Relaxed structures from a DFT study of the gas-phase oxidative addition WCp2 + NH3 → WH(NH2)Cp2

They can include metastable forms and fragments. Learned potentials proposed many of the starting structures.

A free molecule (10 C, 13 H, 1 N and 1 W atoms, singlet), relaxed in ωB97X-D3(BJ):
25
pbc="F F F"
W 0.093 0.075 0.179
C -1.725 0.667 1.557
H -1.644 1.423 2.334
C -2.016 0.913 0.171
H -2.283 1.873 -0.265
C -2.011 -0.36 -0.481
H -2.29 -0.544 -1.514
C -1.676 -1.378 0.488
H -1.638 -2.453 0.322
C -1.549 -0.717 1.736
H -1.217 -1.185 2.659
C 1.299 -0.932 -1.495
H 1.371 -2.003 -1.669
C 2.249 -0.124 -0.813
H 3.092 -0.498 -0.239
C 1.854 1.225 -0.874
H 2.372 2.06 -0.408
C 0.64 1.31 -1.635
H 0.131 2.227 -1.925
C 0.315 -0.025 -2.04
H -0.489 -0.305 -2.715
H 0.505 1.443 1.091
N 1.204 -0.777 1.696
H 1.825 -0.214 2.256
H 1.59 -1.703 1.581
